Relaxed point defects in MnGe2 (I4/mcm)

Each is one defect in a periodic cell, named by the atoms that it adds and removes. Nearby atoms may have rearranged, and its site needn't be the most stable one. Unless it was free, the lattice is the bulk crystal's, which may come from another functional.

One Mn vacancy (Ge32Mn15, net moment 2.7 μB), relaxed in r2SCAN:
47
Lattice="6.0146 6.0146 -5.0407 -6.0146 -6.0146 -5.0407 -6.0156 6.0156 5.0407" pbc="T T T"
Ge -2.129 0.981 -7.521
Ge 0.997 2.11 -7.534
Mn 0 0 -6.496
Mn -3.022 -2.993 -6.301
Mn -3.004 3.011 -6.301
Ge -3.891 0.991 -5.051
Ge -5.034 3.886 -5.08
Ge 0.98 3.877 -5.078
Ge 3.905 5.018 -5.068
Ge -5.051 -2.149 -5.013
Ge -2.122 -0.985 -5.037
Ge -0.967 2.14 -5.026
Ge -2.113 5.04 -5.04
Mn -3.032 -3.032 -3.781
Mn -6.015 0 -3.781
Mn 0 0 -3.781
Mn -3.04 3.04 -3.781
Mn 3.032 3.032 -3.781
Mn 0 6.015 -3.78
Ge -6.99 -2.112 -2.521
Ge -3.877 -0.98 -2.483
Ge -8.154 0.981 -2.483
Ge -2.14 0.967 -2.535
Ge -5.04 2.113 -2.521
Ge 0.985 2.122 -2.524
Ge -7.012 3.906 -2.493
Ge -0.991 3.891 -2.51
Ge -3.886 5.034 -2.481
Ge 2.149 5.051 -2.548
Ge -2.15 6.98 -2.548
Ge 0.99 8.139 -2.51
Mn -6.015 0 -1.26
Mn -3.011 3.004 -1.26
Mn 0 6.015 -1.26
Mn -2.994 9.009 -1.26
Mn 0 0 -1.065
Ge -9.92 0.998 -0.027
Ge -3.902 0.976 0.001
Ge -6.996 2.139 -0.037
Ge -0.981 2.129 -0.04
Ge -5.049 3.875 0.015
Ge -2.124 5.024 -0.01
Ge -3.894 7.001 0.004
Ge -0.965 8.164 0.028
Mn -2.975 2.975 1.26
Ge -7.001 3.894 2.517
Ge -3.875 5.049 2.505

One Ge vacancy (Ge31Mn16, net moment 1.1 μB), relaxed in r2SCAN:
47
Lattice="6.0146 6.0146 -5.0407 -6.0146 -6.0146 -5.0407 -6.0156 6.0156 5.0407" pbc="T T T"
Mn -0.06 0.013 -8.792
Ge 0.954 2.054 -7.575
Ge -2.106 0.928 -7.531
Mn -3.02 -2.947 -6.33
Mn -3.009 2.998 -6.305
Ge -5.097 -2.111 -5.041
Ge -2.065 -0.917 -5.041
Ge -3.969 0.962 -5.041
Ge -0.901 2.05 -5.041
Ge 0.958 3.908 -5.041
Ge -4.962 4.109 -5.041
Ge -1.801 4.809 -5.041
Ge 3.924 5.073 -5.041
Mn -3.02 -2.947 -3.752
Mn -6.04 0.014 -3.781
Mn -3.009 2.998 -3.777
Mn 0.009 6.016 -3.777
Ge -6.945 -2.077 -2.593
Ge -2.106 0.928 -2.551
Ge -3.931 5.128 -2.59
Ge 2.079 5.114 -2.551
Ge -2.121 6.938 -2.59
Ge -3.936 -0.901 -2.49
Ge -8.135 0.923 -2.451
Ge -5.084 2.077 -2.52
Ge 0.954 2.054 -2.506
Ge -6.939 3.931 -2.52
Ge 0.931 8.091 -2.52
Ge -0.931 3.938 -2.447
Mn -6.005 0.001 -1.264
Mn -0.06 0.013 -1.289
Mn -3.021 3.032 -1.26
Mn -6.016 5.999 -1.258
Mn -0.025 6.028 -1.26
Mn -2.991 9.023 -1.258
Ge -3.969 0.961 0
Ge -7.117 1.955 0
Ge -0.896 2.09 0
Ge -5.169 3.882 0
Ge -2.104 5.111 0
Ge -3.931 6.938 0
Ge -0.875 8.176 0
Mn -3.021 3.032 1.26
Mn -6.016 5.999 1.258
Mn -2.991 9.023 1.258
Ge -6.939 3.931 2.52
Ge -3.931 5.128 2.59
